Relaxed structures from a DFT study of interstitial Li at the single Shockley stacking fault (3,1) on (0001) in SiC (P63mc); 4H polytype

They can include metastable forms, forms that only their symmetry keeps from distorting, and reference structures, such as a clean host or a free molecule. Many lattices were held, and may come from another functional. Learned potentials proposed many of the starting structures, and made any amorphous part.

A periodic cell with the fault and a point defect at one site (144 C, 1 Li and 144 Si atoms, charge +1), relaxed in r2SCAN:
289
Lattice="9.2277 -5.3276 0 0 10.6552 0 -1.538 -0.8879 30.2142" pbc="T T T"
C 4.627 -2.674 1.879
C 7.69 -2.66 1.889
C -0.017 0 1.879
C 3.077 0.003 1.883
C 6.17 0 1.879
C 1.533 2.684 1.879
C 4.62 2.684 1.879
C 7.691 2.667 1.889
C 0.001 5.331 1.887
C 3.076 5.331 1.889
C 6.152 5.331 1.887
C 1.526 7.982 1.879
Si 7.68 -4.434 2.512
Si 3.076 -1.841 2.46
Si 6.156 -1.775 2.51
Si 1.48 0.926 2.46
Si 4.673 0.925 2.46
Si 7.701 0.893 2.512
Si -0.007 3.563 2.512
Si 3.076 3.559 2.511
Si 6.16 3.563 2.512
Si 1.535 6.209 2.512
Si 4.618 6.209 2.512
Si -0.003 8.881 2.511
Li 3.075 0.003 3.772
C 7.693 -4.441 4.401
C 3.076 -1.778 4.404
C 6.17 -1.782 4.402
C 1.534 0.894 4.403
C 4.619 0.894 4.404
C 7.687 0.887 4.401
C 0.006 3.555 4.401
C 3.076 3.575 4.402
C 6.147 3.555 4.401
C 1.536 6.224 4.401
C 4.617 6.224 4.401
C -0.017 8.873 4.402
Si 6.159 -3.556 5.042
Si 7.7 -0.886 5.042
Si -0.007 1.784 5.041
Si 6.16 1.784 5.041
Si 7.68 4.441 5.042
Si 1.535 4.453 5.042
Si 4.618 4.453 5.042
Si -0.006 7.099 5.042
Si 3.076 7.098 5.041
Si 1.479 -0.919 5.088
Si 4.673 -0.919 5.088
Si 3.076 1.847 5.088
C 6.153 -3.549 6.931
C 1.532 -0.888 6.95
C 4.619 -0.888 6.95
C 7.691 -0.886 6.931
C 0.001 1.778 6.929
C 3.076 1.786 6.95
C 6.151 1.778 6.929
C 1.538 4.445 6.931
C 4.613 4.445 6.931
C 7.688 4.441 6.931
C -0.002 7.106 6.931
C 3.076 7.108 6.929
Si 7.69 -4.439 7.563
Si 3.076 -1.779 7.571
Si 6.162 -1.779 7.573
Si 1.532 0.894 7.571
Si 4.619 0.894 7.571
Si 7.689 0.889 7.563
Si 0.001 3.556 7.563
Si 3.076 3.567 7.573
Si 6.15 3.555 7.563
Si 1.536 6.22 7.563
Si 4.615 6.22 7.563
Si -0.011 8.877 7.574
C 7.69 -4.437 9.443
C 3.075 -1.774 9.446
C 6.154 -1.775 9.449
C 1.537 0.891 9.446
C 4.614 0.891 9.446
C 7.689 0.89 9.443
C 0 3.554 9.443
C 3.075 3.557 9.449
C 6.151 3.554 9.443
C 1.537 6.219 9.443
C 4.613 6.219 9.443
C -0.003 8.881 9.449
Si 4.614 -2.662 10.082
Si 7.691 -2.663 10.083
Si -0.002 0.002 10.082
Si 3.075 0.003 10.082
Si 6.153 0.002 10.082
Si 1.537 2.668 10.082
Si 4.614 2.668 10.082
Si 7.687 2.665 10.082
Si 0 5.33 10.08
Si 3.075 5.333 10.082
Si 6.151 5.33 10.08
Si 1.536 7.993 10.082
C 4.614 -2.661 11.968
C 7.69 -2.662 11.969
C -0.001 0.003 11.969
C 3.076 0.003 11.968
C 6.152 0.003 11.969
C 1.538 2.667 11.968
C 4.613 2.667 11.968
C 7.688 2.666 11.969
C 0 5.33 11.967
C 3.075 5.331 11.969
C 6.151 5.33 11.967
C 1.537 7.994 11.969
Si 7.689 -4.437 12.596
Si 3.075 -1.773 12.596
Si 6.152 -1.773 12.596
Si 1.537 0.891 12.596
Si 4.614 0.891 12.596
Si 7.689 0.891 12.597
Si 0 3.555 12.597
Si 3.075 3.555 12.596
Si 6.151 3.555 12.596
Si 1.537 6.218 12.596
Si 4.614 6.218 12.596
Si -0.001 8.882 12.596
C 7.689 -4.437 14.479
C 3.076 -1.773 14.479
C 6.152 -1.773 14.479
C 1.538 0.891 14.479
C 4.613 0.891 14.479
C 7.689 0.891 14.479
C 0 3.555 14.479
C 3.075 3.555 14.479
C 6.151 3.555 14.479
C 1.537 6.218 14.479
C 4.614 6.218 14.479
C 0 8.882 14.479
Si 6.152 -3.549 15.107
Si 1.538 -0.885 15.106
Si 4.614 -0.885 15.106
Si 7.689 -0.885 15.107
Si 0 1.779 15.107
Si 3.076 1.779 15.107
Si 6.152 1.779 15.106
Si 1.538 4.443 15.107
Si 4.614 4.443 15.107
Si 7.689 4.443 15.107
Si 0 7.106 15.107
Si 3.076 7.106 15.106
C 6.152 -3.549 16.992
C 1.538 -0.885 16.991
C 4.614 -0.885 16.991
C 7.69 -0.885 16.992
C 0 1.779 16.992
C 3.076 1.779 16.991
C 6.152 1.779 16.991
C 1.538 4.443 16.992
C 4.614 4.443 16.992
C 7.69 4.443 16.992
C 0 7.107 16.992
C 3.076 7.107 16.991
Si 4.614 -2.661 17.622
Si 7.69 -2.661 17.622
Si 0 0.003 17.622
Si 3.076 0.003 17.621
Si 6.152 0.003 17.622
Si 1.538 2.667 17.622
Si 4.614 2.667 17.622
Si 7.69 2.667 17.622
Si 0 5.331 17.622
Si 3.076 5.331 17.622
Si 6.152 5.331 17.622
Si 1.538 7.995 17.622
C 4.614 -2.661 19.513
C 7.69 -2.661 19.513
C 0 0.003 19.513
C 3.076 0.003 19.513
C 6.152 0.003 19.513
C 1.538 2.667 19.513
C 4.614 2.667 19.513
C 7.69 2.667 19.513
C 0 5.331 19.513
C 3.076 5.331 19.513
C 6.152 5.331 19.513
C 1.538 7.995 19.513
Si 6.152 -3.549 20.14
Si 1.538 -0.885 20.14
Si 4.614 -0.885 20.14
Si 7.69 -0.885 20.14
Si 0 1.779 20.14
Si 3.076 1.779 20.14
Si 6.152 1.779 20.14
Si 1.538 4.443 20.14
Si 4.614 4.443 20.14
Si 7.69 4.443 20.14
Si 0 7.107 20.14
Si 3.076 7.107 20.14
C 6.151 -3.548 22.034
C 1.538 -0.885 22.035
C 4.613 -0.885 22.035
C 7.689 -0.885 22.035
C 0 1.779 22.035
C 3.076 1.779 22.035
C 6.152 1.779 22.034
C 1.538 4.443 22.034
C 4.614 4.443 22.035
C 7.69 4.443 22.035
C 0 7.107 22.035
C 3.076 7.107 22.035
Si 4.613 -2.66 22.654
Si 7.689 -2.661 22.654
Si 0 0.003 22.654
Si 3.076 0.003 22.654
Si 6.151 0.003 22.654
Si 1.538 2.667 22.654
Si 4.614 2.667 22.654
Si 7.69 2.667 22.654
Si 0 5.331 22.654
Si 3.075 5.331 22.654
Si 6.151 5.331 22.654
Si 1.538 7.995 22.654
C 4.613 -2.661 24.545
C 7.689 -2.661 24.544
C -0.001 0.003 24.545
C 3.075 0.003 24.545
C 6.151 0.003 24.544
C 1.537 2.666 24.545
C 4.613 2.666 24.544
C 7.689 2.667 24.545
C 0 5.33 24.544
C 3.075 5.33 24.545
C 6.151 5.33 24.544
C 1.537 7.994 24.545
Si 7.689 -4.437 25.169
Si 3.075 -1.773 25.169
Si 6.151 -1.773 25.168
Si 1.537 0.891 25.169
Si 4.613 0.891 25.169
Si 7.689 0.891 25.168
Si -0.001 3.554 25.168
Si 3.076 3.554 25.168
Si 6.151 3.555 25.168
Si 1.537 6.218 25.169
Si 4.613 6.218 25.168
Si 0 8.882 25.169
C 7.689 -4.437 27.068
C 3.076 -1.773 27.069
C 6.152 -1.772 27.066
C 1.538 0.891 27.069
C 4.614 0.891 27.068
C 7.69 0.891 27.066
C -0.001 3.554 27.066
C 3.076 3.555 27.066
C 6.152 3.555 27.066
C 1.538 6.218 27.068
C 4.613 6.218 27.066
C 0 8.882 27.069
Si 4.615 -2.661 27.681
Si 7.689 -2.66 27.681
Si -0.001 0.003 27.682
Si 3.076 0.003 27.682
Si 6.153 0.004 27.681
Si 1.538 2.668 27.681
Si 4.615 2.668 27.682
Si 7.689 2.666 27.681
Si 0 5.33 27.682
Si 3.076 5.33 27.682
Si 6.151 5.331 27.682
Si 1.538 7.994 27.682
C 4.616 -2.661 29.575
C 7.688 -2.659 29.575
C -0.001 0.004 29.581
C 3.078 0.004 29.581
C 6.154 0.004 29.575
C 1.538 2.669 29.575
C 4.616 2.669 29.575
C 7.688 2.666 29.575
C 0 5.329 29.575
C 3.077 5.329 29.576
C 6.15 5.332 29.575
C 1.538 7.993 29.581
Si 3.082 -3.553 30.192
Si 6.153 -3.549 30.202
Si 1.538 -0.884 30.191
Si 4.621 -0.887 30.192
Si -0.001 1.787 30.192
Si 3.078 1.787 30.192
Si 6.151 1.779 30.202
Si -1.537 4.443 30.201
Si 1.538 4.444 30.202
Si 4.614 4.443 30.201
Si 7.683 4.441 30.192
Si -0.005 7.102 30.192

A periodic cell with the fault and a point defect at one site (144 C, 1 Li and 144 Si atoms, charge +1), relaxed in r2SCAN:
289
Lattice="9.2277 -5.3276 0 0 10.6552 0 -1.538 -0.8879 30.2142" pbc="T T T"
Si 7.68 -2.662 0.01
Si 6.159 -0.004 0.009
Si 9.221 0.008 0.01
Si 7.7 2.665 0.01
Si 3.076 5.336 0.009
Si 6.159 5.336 0.01
Si 9.22 5.323 0.01
Si 1.535 7.982 0.01
Si 4.618 7.981 0.01
Si 3.076 -0.069 0.056
Si 1.479 2.698 0.056
Si 4.673 2.698 0.056
C 4.614 -2.666 1.9
C 7.689 -2.662 1.899
C 0.002 0.001 1.897
C 3.077 -0.007 1.918
C 6.152 0.001 1.897
C 1.533 2.667 1.918
C 4.62 2.667 1.918
C 7.692 2.665 1.899
C -0.001 5.328 1.899
C 3.077 5.327 1.897
C 6.154 5.328 1.899
C 1.539 7.989 1.899
Si 7.691 -4.438 2.531
Si 3.077 -1.788 2.542
Si 6.151 -1.776 2.531
Si 1.533 0.885 2.539
Si 4.62 0.885 2.539
Si 7.69 0.89 2.531
Si -0.01 3.558 2.542
Si 3.077 3.558 2.539
Si 6.163 3.558 2.541
Si 1.537 6.214 2.531
Si 4.616 6.214 2.531
Si 0.002 8.879 2.531
C 7.691 -4.439 4.411
C 3.077 -1.779 4.417
C 6.152 -1.775 4.411
C 1.538 0.888 4.415
C 4.615 0.888 4.414
C 7.69 0.888 4.411
C -0.001 3.553 4.417
C 3.077 3.552 4.415
C 6.155 3.553 4.417
C 1.539 6.215 4.411
C 4.615 6.215 4.411
C 0.002 8.88 4.411
Si 6.153 -3.552 5.048
Si 0.001 7.103 5.048
Si 1.539 -0.89 5.051
Si 4.615 -0.889 5.051
Si 7.688 -0.887 5.051
Si -0.001 1.776 5.051
Si 3.077 1.776 5.05
Si 6.154 1.776 5.051
Si 1.538 4.441 5.051
Si 4.616 4.441 5.051
Si 7.693 4.441 5.051
Si 3.077 7.101 5.051
C 6.152 -3.552 6.935
C 1.539 -0.889 6.937
C 4.614 -0.888 6.937
C 7.69 -0.888 6.937
C 0 1.776 6.937
C 3.077 1.775 6.937
C 6.153 1.776 6.937
C 1.538 4.439 6.937
C 4.615 4.439 6.937
C 7.691 4.44 6.937
C 0.001 7.103 6.935
C 3.076 7.102 6.937
Si 7.69 -4.44 7.565
Si 3.077 -1.777 7.565
Si 6.152 -1.776 7.565
Si 1.539 0.888 7.565
Si 4.615 0.887 7.565
Si 7.691 0.888 7.565
Si 0 3.552 7.564
Si 3.077 3.552 7.564
Si 6.153 3.552 7.565
Si 1.538 6.215 7.565
Si 4.615 6.215 7.565
Si 0.001 8.879 7.564
C 7.69 -4.44 9.447
C 3.077 -1.776 9.447
C 6.152 -1.776 9.447
C 1.539 0.888 9.447
C 4.615 0.888 9.447
C 7.69 0.888 9.447
C 0 3.551 9.447
C 3.076 3.551 9.447
C 6.153 3.551 9.447
C 1.538 6.215 9.447
C 4.615 6.215 9.447
C 0.001 8.879 9.447
Si 4.615 -2.664 10.079
Si 7.69 -2.664 10.079
Si 0.001 0 10.079
Si 3.077 0 10.079
Si 6.153 0 10.079
Si 1.539 2.664 10.079
Si 4.615 2.664 10.079
Si 7.691 2.664 10.079
Si 0.001 5.327 10.079
Si 3.077 5.327 10.079
Si 6.153 5.327 10.079
Si 1.539 7.991 10.079
C 4.615 -2.664 11.97
C 7.691 -2.664 11.97
C 0.001 0 11.969
C 3.077 0 11.97
C 6.153 0 11.97
C 1.539 2.664 11.97
C 4.615 2.664 11.97
C 7.691 2.664 11.97
C 0.001 5.328 11.97
C 3.077 5.328 11.97
C 6.153 5.328 11.97
C 1.539 7.992 11.97
Si 7.691 -4.439 12.593
Si 3.077 -1.776 12.593
Si 6.153 -1.776 12.593
Si 1.539 0.888 12.593
Si 4.615 0.888 12.593
Si 7.691 0.888 12.593
Si 0.001 3.552 12.593
Si 3.077 3.552 12.593
Si 6.153 3.552 12.593
Si 1.539 6.216 12.593
Si 4.615 6.216 12.593
Si 0.001 8.88 12.593
C 7.691 -4.439 14.481
C 3.077 -1.775 14.48
C 6.152 -1.775 14.481
C 1.539 0.888 14.481
C 4.614 0.889 14.481
C 7.691 0.889 14.481
C 0.001 3.552 14.481
C 3.077 3.552 14.481
C 6.153 3.552 14.481
C 1.539 6.216 14.481
C 4.615 6.216 14.481
C 0.001 8.88 14.481
Si 6.153 -3.551 15.104
Si 1.539 -0.887 15.104
Si 4.615 -0.887 15.104
Si 7.69 -0.887 15.104
Si 0.001 1.776 15.104
Si 3.077 1.776 15.104
Si 6.153 1.776 15.104
Si 1.539 4.44 15.104
Si 4.615 4.44 15.104
Si 7.691 4.44 15.104
Si 0.001 7.104 15.104
Si 3.077 7.104 15.104
C 6.153 -3.551 16.993
C 1.539 -0.887 16.993
C 4.614 -0.887 16.993
C 7.691 -0.887 16.993
C 0.001 1.777 16.993
C 3.076 1.777 16.993
C 6.153 1.777 16.993
C 1.539 4.441 16.993
C 4.615 4.441 16.993
C 7.691 4.441 16.993
C 0.001 7.105 16.993
C 3.077 7.105 16.993
Si 4.615 -2.663 17.619
Si 7.691 -2.663 17.619
Si 0.001 0.001 17.619
Si 3.077 0.001 17.619
Si 6.153 0.001 17.619
Si 1.539 2.665 17.619
Si 4.614 2.665 17.619
Si 7.69 2.665 17.619
Si 0.001 5.329 17.619
Si 3.077 5.329 17.619
Si 6.153 5.328 17.619
Si 1.539 7.993 17.619
C 4.614 -2.663 19.514
C 7.69 -2.663 19.515
C 0 0.001 19.515
C 3.076 0.001 19.515
C 6.152 0.001 19.514
C 1.538 2.665 19.515
C 4.614 2.665 19.515
C 7.69 2.665 19.514
C 0.001 5.329 19.514
C 3.076 5.329 19.514
C 6.152 5.328 19.515
C 1.538 7.993 19.515
Si 6.152 -3.551 20.136
Si 1.538 -0.887 20.138
Si 4.614 -0.887 20.137
Si 7.69 -0.887 20.137
Si 0.001 1.777 20.137
Si 3.076 1.777 20.137
Si 6.152 1.777 20.137
Si 1.538 4.441 20.137
Si 4.614 4.441 20.137
Si 7.69 4.441 20.137
Si 0 7.104 20.136
Si 3.077 7.104 20.137
C 6.152 -3.552 22.034
C 1.538 -0.887 22.037
C 4.614 -0.888 22.036
C 7.69 -0.887 22.034
C 0 1.776 22.037
C 3.076 1.776 22.036
C 6.152 1.776 22.034
C 1.538 4.441 22.036
C 4.613 4.44 22.034
C 7.69 4.44 22.036
C 0 7.104 22.034
C 3.076 7.104 22.034
Si 7.689 -2.663 22.649
Si 4.615 2.665 22.649
Si 7.689 2.663 22.65
Si 6.15 5.327 22.65
Si 1.538 7.991 22.649
Si 4.615 -2.664 22.65
Si -0.001 0 22.651
Si 3.076 0 22.651
Si 6.153 0 22.65
Si 1.538 2.665 22.651
Si 0 5.329 22.65
Si 3.076 5.329 22.65
C 4.615 -2.665 24.544
C 7.687 -2.663 24.544
C -0.002 -0.001 24.549
C 3.077 -0.001 24.549
C 6.153 -0.001 24.544
C 1.537 2.665 24.549
C 4.615 2.665 24.544
C 7.687 2.662 24.544
C -0.001 5.33 24.544
C 3.076 5.33 24.544
C 6.149 5.326 24.544
C 1.537 7.989 24.544
Si 7.682 -4.438 25.161
Si 3.077 -1.783 25.161
Si 6.15 -1.776 25.17
Si 1.537 0.888 25.16
Si 4.62 0.89 25.161
Si 7.689 0.888 25.17
Si -0.006 3.557 25.161
Si 3.081 3.557 25.161
Si 6.152 3.552 25.17
Si 1.537 6.214 25.17
Si 4.613 6.215 25.17
Si -0.002 8.872 25.161
C 7.672 -4.436 27.062
C 3.081 -1.793 27.062
C 6.152 -1.776 27.072
C 1.537 0.888 27.065
C 4.631 0.892 27.062
C 7.689 0.888 27.07
C -0.012 3.565 27.062
C 3.088 3.565 27.062
C 6.151 3.552 27.072
C 1.538 6.216 27.072
C 4.613 6.215 27.07
C -0.006 8.862 27.062
Si -0.06 -0.035 27.642
Si 3.134 -0.034 27.642
Si 1.538 2.732 27.642
Si 4.62 -2.672 27.695
Si 7.686 -2.662 27.693
Si 6.162 -0.002 27.694
Si 4.617 2.666 27.693
Si 7.682 2.655 27.694
Si -0.004 5.338 27.694
Si 3.079 5.338 27.694
Si 6.141 5.326 27.695
Si 1.538 7.987 27.693
Li 1.533 0.885 28.953
C 4.608 -2.664 29.584
C 7.672 -2.654 29.585
C -0.005 -0.003 29.586
C 3.08 -0.003 29.585
C 6.149 0.005 29.584
C 1.538 2.668 29.586
C 4.631 2.674 29.585
C 7.695 2.664 29.584
C -0.002 5.323 29.584
C 3.079 5.322 29.584
C 6.155 5.332 29.584
C 1.538 7.971 29.585

A periodic cell with the fault and a point defect at one site (144 C, 1 Li and 144 Si atoms, charge +1), relaxed in r2SCAN:
289
Lattice="9.2277 -5.3276 0 0 10.6552 0 -1.538 -0.8879 30.2142" pbc="T T T"
Si 4.615 -2.665 0.005
Si 7.691 -2.665 0.005
Si 0.001 -0.001 0.005
Si 3.077 -0.001 0.005
Si 6.153 -0.001 0.005
Si 1.539 2.663 0.005
Si 4.615 2.663 0.005
Si 7.691 2.663 0.005
Si 0.001 5.327 0.005
Si 3.077 5.327 0.005
Si 6.153 5.327 0.005
Si 1.539 7.991 0.005
C 4.616 -2.664 1.898
C 7.692 -2.664 1.897
C 0.002 -0.001 1.898
C 3.078 -0.001 1.897
C 6.154 -0.001 1.898
C 1.54 2.663 1.897
C 4.616 2.663 1.897
C 7.692 2.663 1.897
C 0.002 5.327 1.898
C 3.078 5.327 1.898
C 6.154 5.327 1.897
C 1.54 7.991 1.898
Si 7.692 -4.44 2.519
Si 3.078 -1.776 2.519
Si 6.154 -1.777 2.519
Si 1.54 0.887 2.519
Si 4.616 0.887 2.519
Si 7.692 0.887 2.519
Si 0.002 3.551 2.519
Si 3.078 3.551 2.519
Si 6.154 3.551 2.519
Si 1.54 6.215 2.519
Si 4.616 6.215 2.519
Si 0.002 8.879 2.519
C 7.692 -4.44 4.407
C 3.078 -1.776 4.407
C 6.154 -1.776 4.407
C 1.54 0.887 4.407
C 4.616 0.887 4.407
C 7.692 0.887 4.407
C 0.002 3.551 4.407
C 3.078 3.551 4.407
C 6.154 3.551 4.407
C 1.54 6.215 4.407
C 4.616 6.215 4.407
C 0.002 8.879 4.407
Si 6.154 -3.552 5.033
Si 1.54 -0.889 5.034
Si 4.616 -0.889 5.033
Si 7.692 -0.889 5.033
Si 0.002 1.775 5.034
Si 3.078 1.775 5.034
Si 6.153 1.775 5.033
Si 1.54 4.439 5.033
Si 4.616 4.439 5.033
Si 7.692 4.439 5.033
Si 0.002 7.103 5.033
Si 3.078 7.103 5.033
C 6.153 -3.553 6.929
C 1.539 -0.889 6.93
C 4.615 -0.889 6.93
C 7.691 -0.889 6.929
C 0.001 1.775 6.93
C 3.077 1.775 6.931
C 6.153 1.775 6.929
C 1.539 4.439 6.93
C 4.615 4.439 6.929
C 7.691 4.439 6.93
C 0.001 7.103 6.929
C 3.077 7.103 6.929
Si 7.691 -4.441 7.547
Si 3.077 -1.777 7.547
Si 6.153 -1.777 7.546
Si 1.539 0.887 7.547
Si 4.615 0.887 7.547
Si 7.691 0.887 7.546
Si 0.001 3.551 7.547
Si 3.077 3.551 7.547
Si 6.153 3.551 7.546
Si 1.539 6.215 7.546
Si 4.615 6.215 7.546
Si 0.001 8.878 7.547
C 7.69 -4.441 9.44
C 3.077 -1.777 9.44
C 6.153 -1.777 9.438
C 1.538 0.887 9.441
C 4.615 0.887 9.44
C 7.69 0.887 9.438
C 0 3.551 9.44
C 3.076 3.551 9.44
C 6.152 3.551 9.438
C 1.538 6.215 9.438
C 4.614 6.215 9.438
C 0 8.878 9.44
Si 4.616 -2.665 10.061
Si 7.69 -2.665 10.061
Si 0 -0.001 10.062
Si 3.077 -0.001 10.061
Si 6.154 -0.002 10.061
Si 1.538 2.664 10.061
Si 4.615 2.663 10.061
Si 7.689 2.662 10.061
Si 0.001 5.328 10.061
Si 3.076 5.328 10.061
Si 6.151 5.326 10.061
Si 1.538 7.99 10.061
C 4.617 -2.666 11.96
C 7.69 -2.664 11.962
C -0.001 -0.002 11.964
C 3.078 -0.002 11.964
C 6.155 -0.003 11.96
C 1.538 2.665 11.964
C 4.614 2.663 11.962
C 7.687 2.662 11.96
C 0 5.33 11.96
C 3.076 5.33 11.96
C 6.149 5.325 11.96
C 1.538 7.99 11.962
Si 7.683 -4.442 12.57
Si 3.081 -1.782 12.57
Si 6.152 -1.777 12.58
Si 1.538 0.887 12.568
Si 4.621 0.886 12.57
Si 7.69 0.887 12.579
Si -0.002 3.558 12.57
Si 3.078 3.557 12.57
Si 6.152 3.551 12.58
Si 1.538 6.215 12.58
Si 4.614 6.215 12.579
Si -0.004 8.873 12.57
C 7.672 -4.444 14.466
C 3.088 -1.79 14.466
C 6.151 -1.776 14.476
C 1.538 0.887 14.469
C 4.631 0.884 14.466
C 7.69 0.887 14.474
C -0.006 3.568 14.466
C 3.082 3.568 14.466
C 6.153 3.552 14.476
C 1.538 6.214 14.476
C 4.614 6.215 14.474
C -0.011 8.865 14.466
Si 6.141 -3.55 15.101
Si 1.538 -0.958 15.051
Si 4.617 -0.891 15.1
Si 7.682 -0.881 15.101
Si -0.06 1.81 15.051
Si 3.136 1.809 15.051
Si 6.162 1.778 15.101
Si 1.538 4.443 15.1
Si 4.621 4.447 15.101
Si 7.686 4.437 15.1
Si -0.003 7.092 15.101
Si 3.079 7.092 15.101
Li 1.535 0.886 16.359
C 6.155 -3.557 16.991
C 1.538 -0.894 16.995
C 4.631 -0.899 16.992
C 7.695 -0.889 16.991
C -0.004 1.778 16.995
C 3.08 1.777 16.994
C 6.149 1.77 16.991
C 4.608 4.439 16.991
C 7.673 4.429 16.992
C 1.538 4.459 16.992
C -0.003 7.108 16.991
C 3.078 7.108 16.991
Si 4.62 -2.673 17.631
Si 7.682 -2.66 17.631
Si 6.162 -0.003 17.631
Si 4.621 2.667 17.631
Si 7.683 2.655 17.631
Si -0.004 5.337 17.631
Si 3.079 5.337 17.631
Si 6.141 5.325 17.631
Si 1.538 7.981 17.631
Si -0.059 -0.035 17.679
Si 3.135 -0.035 17.678
Si 1.538 2.731 17.678
C 4.615 -2.666 19.52
C 7.69 -2.665 19.518
C -0.006 -0.005 19.539
C 3.082 -0.005 19.539
C 6.153 -0.002 19.52
C 1.538 2.67 19.539
C 4.613 2.662 19.518
C 7.688 2.662 19.52
C 0 5.328 19.52
C 3.075 5.328 19.52
C 6.15 5.325 19.52
C 1.538 7.991 19.518
Si 6.151 -3.555 20.158
Si 1.538 -0.895 20.165
Si 4.624 -0.895 20.168
Si 7.691 -0.888 20.158
Si -0.005 1.778 20.165
Si 3.081 1.778 20.165
Si 6.152 1.773 20.158
Si 4.612 4.44 20.158
Si 7.679 4.432 20.168
Si 1.538 4.451 20.168
Si -0.002 7.103 20.158
Si 3.077 7.103 20.158
C 6.152 -3.554 22.044
C 1.537 -0.89 22.047
C 4.616 -0.891 22.049
C 7.69 -0.89 22.044
C -0.001 1.775 22.047
C 3.076 1.775 22.047
C 6.151 1.774 22.044
C 1.538 4.441 22.049
C 4.612 4.438 22.044
C 7.687 4.437 22.049
C -0.001 7.103 22.044
C 3.076 7.103 22.044
Si 4.614 -2.667 22.677
Si 7.688 -2.665 22.676
Si -0.002 -0.002 22.677
Si 3.076 -0.002 22.677
Si 6.153 -0.001 22.677
Si 1.538 2.664 22.677
Si 4.614 2.663 22.676
Si 7.688 2.661 22.677
Si -0.001 5.328 22.677
Si 3.076 5.328 22.677
Si 6.15 5.326 22.677
Si 1.537 7.989 22.676
C 4.614 -2.666 24.557
C 7.689 -2.665 24.556
C -0.001 -0.002 24.557
C 3.076 -0.002 24.556
C 6.152 -0.001 24.557
C 1.538 2.662 24.556
C 4.614 2.662 24.556
C 7.689 2.662 24.557
C -0.001 5.326 24.557
C 3.076 5.327 24.557
C 6.151 5.326 24.557
C 1.538 7.99 24.556
Si 7.689 -4.441 25.191
Si 3.076 -1.778 25.191
Si 6.152 -1.777 25.191
Si 1.538 0.886 25.191
Si 4.614 0.887 25.191
Si 7.69 0.886 25.192
Si -0.001 3.551 25.191
Si 3.076 3.551 25.191
Si 6.152 3.55 25.191
Si 1.538 6.214 25.191
Si 4.614 6.214 25.192
Si 0 8.877 25.191
C 7.69 -4.441 27.079
C 3.077 -1.777 27.079
C 6.152 -1.777 27.079
C 1.539 0.887 27.079
C 4.615 0.887 27.079
C 7.691 0.887 27.08
C 0.001 3.551 27.079
C 3.077 3.551 27.079
C 6.152 3.551 27.079
C 1.539 6.215 27.079
C 4.615 6.215 27.08
C 0.001 8.878 27.079
Si 4.615 -2.665 27.705
Si 7.691 -2.665 27.705
Si 0.001 -0.001 27.705
Si 3.077 -0.001 27.705
Si 6.153 -0.001 27.705
Si 1.539 2.663 27.705
Si 4.615 2.663 27.705
Si 7.691 2.663 27.705
Si 0.001 5.327 27.705
Si 3.077 5.327 27.705
Si 6.153 5.327 27.705
Si 1.539 7.99 27.705
C 4.615 -2.665 29.589
C 7.691 -2.665 29.589
C 0.001 -0.001 29.589
C 3.077 -0.001 29.589
C 6.153 -0.001 29.589
C 1.539 2.663 29.589
C 4.615 2.663 29.589
C 7.691 2.663 29.589
C 0.001 5.327 29.589
C 3.077 5.327 29.589
C 6.153 5.327 29.589
C 1.539 7.991 29.589
